Relaxed crystal structures

Rb2MnPdCl6 (P4/mmm), relaxed in r2SCAN+U+rVV10:
{"group": "P4/mmm", "cell": {"a": 7.051, "c": 4.973}, "sites": [["Rb", "2e", 0, 0.5, 0.5], ["Mn", "1a", 0, 0, 0], ["Pd", "1c", 0.5, 0.5, 0], ["Cl", "4j", 0.249, 0.249, 0], ["Cl", "1b", 0, 0, 0.5], ["Cl", "1d", 0.5, 0.5, 0.5]]}

RbMnFeCl6 (F-43m), relaxed in r2SCAN+U+rVV10:
{"group": "F-43m", "cell": {"a": 9.767}, "sites": [["Rb", "4c", 0.25, 0.25, 0.25], ["Mn", "4a", 0, 0, 0], ["Fe", "4b", 0.5, 0.5, 0.5], ["Cl", "24f", 0.2551, 0, 0]]}
